Relaxed surfaces of PdInSn (Fmmm)

Miller indices refer to the conventional cell with roughly a = 5.9 Å, b = 9.2 Å, c = 9.5 Å. A slab's termination, or an adsorbate's site, needn't be the most stable one. Unless it was free, the lattice is the bulk crystal's, which may come from another functional.

A (001) slab (6 In, 6 Pd and 6 Sn atoms), relaxed in r2SCAN with the first 6 atoms held:
18
Lattice="5.4084 0 0 -2.4365 4.8285 0 0 0 27.0061" pbc="T T F"
Sn 1.486 2.414 11.893
Pd 2.704 0 12.751
Pd -1.218 2.414 12.751
Sn 0 0 13.608
In 2.755 1.633 15.113
In 0.217 3.195 15.113
Sn 0 0 7.374
Pd 2.704 0 8.221
Pd -1.218 2.414 8.221
Sn 1.486 2.414 8.804
In 4.136 0.783 10.456
In -1.165 4.046 10.456
Sn 0 0 16.721
Pd 2.704 0 17.395
Pd -1.218 2.414 17.395
Sn 1.486 2.414 18.559
In 4.069 0.824 19.888
In -1.097 4.004 19.888

A (001) slab (12 In, 12 Pd and 12 Sn atoms), relaxed in r2SCAN:
36
Lattice="5.4084 0 0 -0.5354 9.657 0 0 0 28.5103" pbc="T T F"
In 1.108 3.983 7.286
In 3.788 5.685 7.281
Sn 3.905 2.371 8.623
Sn 0.988 7.292 8.582
Pd 1.245 2.42 9.635
Pd 3.643 7.236 9.633
Pd -0.259 4.834 9.729
Pd 2.183 9.655 9.666
Sn -0.519 9.65 10.142
Sn 2.441 4.838 10.331
In 2.653 1.613 11.918
In 5.193 3.167 11.927
In -0.317 6.501 11.94
In 2.227 8.027 11.924
Sn -0.522 9.643 13.235
Sn 2.428 4.846 13.337
Pd 1.221 2.413 14.239
Pd 5.138 4.83 14.271
Pd 3.654 7.246 14.252
Pd 2.169 9.654 14.259
Sn 3.931 2.397 15.174
Sn 0.937 7.257 15.275
In 1.268 0.741 16.57
In 1.166 4.076 16.583
In 3.706 5.63 16.593
In 3.597 8.873 16.587
Sn 3.918 2.405 18.18
Sn 0.934 7.25 18.368
Pd 1.209 2.408 18.781
Pd 3.641 7.245 18.844
Pd 2.716 0.006 18.878
Pd 5.114 4.823 18.875
Sn 2.454 4.872 19.887
Sn 4.835 9.608 19.929
In 2.571 1.558 21.229
In -0.157 3.26 21.224

A (010) slab (8 In, 8 Pd and 8 Sn atoms), relaxed in r2SCAN with the first 12 atoms held:
24
Lattice="5.5089 0 0 -2.5911 4.8614 0 0 0 31.2736" pbc="T T F"
Sn 4.219 0.774 11.776
Sn -1.301 4.087 11.776
In 1.459 2.431 13.266
Pd 2.754 0 14.079
Pd -1.296 2.431 14.079
In 0 0 14.892
Sn 2.749 1.657 16.382
Sn 0.169 3.205 16.382
In 0 0 17.872
Pd 2.754 0 18.685
Pd -1.296 2.431 18.685
In 1.459 2.431 19.498
Sn 2.811 1.619 7.146
Sn 0.107 3.242 7.146
In 0 0 8.676
Pd 2.754 0 9.511
Pd -1.296 2.431 9.511
In 1.459 2.431 10.197
Sn 4.233 0.766 20.947
Sn -1.315 4.096 20.947
Pd 2.754 0 23.1
Pd -1.296 2.431 23.1
In 1.459 2.431 23.07
In 0 0 23.994

A (111) slab (8 In, 8 Pd and 8 Sn atoms), relaxed in r2SCAN:
24
Lattice="5.4084 0 0 -1.486 5.3047 0 0 0 30.1686" pbc="T T F"
Sn 3.75 3.096 7.208
Pd 1.018 3.24 7.713
In 1.325 0.516 7.792
In 2.541 5.046 9.232
Pd 2.663 2.127 9.777
Sn -0.081 2.843 10.117
Sn 1.443 0.221 11.436
Pd 4.164 0.948 11.845
In 2.735 3.453 12.246
In 0.198 2.737 13.636
Pd -1.216 5.199 13.992
Sn 2.964 0.665 14.396
Sn 2.98 3.352 15.773
Pd 0.266 4.123 16.176
In 0.337 1.28 16.533
In 3.209 0.564 17.923
Pd 1.78 3.069 18.324
Sn -0.908 3.796 18.733
Sn 0.616 1.173 20.052
Pd 3.281 1.89 20.392
In 1.917 4.276 20.936
In -0.79 3.501 22.377
Pd 4.926 0.777 22.456
Sn 2.194 0.921 22.96

A (113) slab (10 In, 10 Pd and 10 Sn atoms), relaxed in r2SCAN:
30
Lattice="5.4084 0 0 0.9506 8.6469 0 0 0 26.2093" pbc="T T F"
In 3.582 4.918 7.34
Pd 0.95 0.799 7.508
Sn 3.667 1.241 7.739
Sn 0.854 6.923 7.727
In 0.938 3.429 8.056
Pd 3.558 7.439 8.599
Pd 5.08 5.341 9.793
In 1.245 0.7 10.157
Sn 3.845 2.818 10.307
Sn 2.369 5.733 10.448
In 5.06 7.995 10.872
Pd 1.156 3.31 11.111
Pd 2.692 1.327 12.504
In 5.196 5.24 12.685
Sn 2.461 7.389 13.009
Sn 5.383 1.816 13.2
In 2.649 3.965 13.525
Pd 5.153 7.878 13.705
Pd 1.281 5.895 15.099
In 2.785 1.21 15.337
Sn 5.476 3.471 15.762
Sn 4 6.387 15.902
In 1.191 8.505 16.052
Pd 2.765 3.863 16.416
Pd 4.287 1.766 17.61
In 1.499 5.776 18.153
Sn 1.583 2.281 18.482
Sn 4.178 7.964 18.471
Pd 1.487 8.406 18.701
In 4.263 4.287 18.87

A (131) slab (10 In, 10 Pd and 10 Sn atoms), relaxed in r2SCAN:
30
Lattice="5.5089 0 0 -1.1323 8.625 0 0 0 26.0225" pbc="T T F"
Sn 4.49 6.625 7.33
Pd 1.861 2.633 7.562
In 4.602 2.915 7.729
In 2.986 0.13 7.8
Sn 1.689 5.226 8.139
Pd 0.26 0.485 8.55
Pd 3.113 7.05 9.788
Sn 1.663 2.326 10.165
In 4.4 4.574 10.276
In 0.36 7.369 10.365
Sn 4.231 1.009 10.838
Pd 1.651 4.94 11.047
Pd 0.147 2.913 12.407
Sn 3.088 6.809 12.6
In 1.452 0.338 12.941
In 2.924 3.367 13.082
Sn 0.156 5.522 13.423
Pd 4.23 0.793 13.616
Pd 1.594 7.391 14.976
Sn 0.146 2.696 15.184
In 2.884 4.961 15.657
In 4.353 7.756 15.747
Sn 2.714 1.38 15.858
Pd 0.132 5.281 16.234
Pd 4.117 3.221 17.472
Sn 1.555 7.105 17.884
In 1.391 3.575 18.222
In 5.284 0.791 18.294
Pd 2.516 1.072 18.461
Sn 4.263 5.706 18.692

A (110) slab (10 In, 10 Pd and 10 Sn atoms), relaxed in r2SCAN:
30
Lattice="5.4084 0 0 0 9.4469 0 0 0 25.5591" pbc="T T F"
In 1.297 0 7.229
Sn 5.266 2.885 7.816
Sn 5.266 6.562 7.816
Pd 2.531 2.275 8.117
Pd 2.531 7.172 8.117
In 4.058 0 8.468
In 2.769 4.723 9.334
Sn 1.426 1.496 10.429
Pd 4.159 2.359 10.413
Pd 4.159 7.088 10.413
Sn 1.426 7.951 10.429
In 0.189 4.723 11.037
In 4.252 0 11.931
Pd 0.268 2.409 12.78
Sn 2.972 3.243 12.78
Sn 2.972 6.204 12.78
Pd 0.268 7.038 12.78
In 1.692 0 13.628
In 0.347 4.723 14.522
Sn 4.518 1.496 15.13
Pd 1.785 2.359 15.146
Pd 1.785 7.088 15.146
Sn 4.518 7.951 15.13
In 3.175 4.723 16.225
In 1.886 0 17.091
Pd 3.413 2.275 17.442
Pd 3.413 7.172 17.442
Sn 0.678 2.885 17.743
Sn 0.678 6.562 17.743
In 4.647 0 18.33

A (101) slab (10 In, 10 Pd and 10 Sn atoms), relaxed in r2SCAN:
30
Lattice="5.5089 0 0 0 9.2118 0 0 0 25.611" pbc="T T F"
Sn 0.058 0 7.176
In 1.503 2.986 7.775
In 1.503 6.226 7.775
Pd 4.293 2.217 8.089
Pd 4.293 6.995 8.089
Sn 2.721 0 8.603
Sn 4.222 4.606 9.399
In 0.025 1.508 10.398
Pd 2.738 2.353 10.41
Pd 2.738 6.859 10.41
In 0.025 7.704 10.398
Sn 1.242 4.606 11.096
Sn 2.788 0 11.947
Pd 1.296 2.301 12.806
In 4.05 3.137 12.806
In 4.05 6.074 12.806
Pd 1.296 6.911 12.806
Sn 5.312 0 13.664
Sn 1.349 4.606 14.516
In 2.567 1.508 15.213
Pd 5.362 2.353 15.201
Pd 5.362 6.859 15.201
In 2.567 7.704 15.213
Sn 3.878 4.606 16.212
Sn 5.379 0 17.008
Pd 3.807 2.217 17.522
Pd 3.807 6.995 17.522
In 1.089 2.986 17.836
In 1.089 6.226 17.836
Sn 2.533 0 18.435
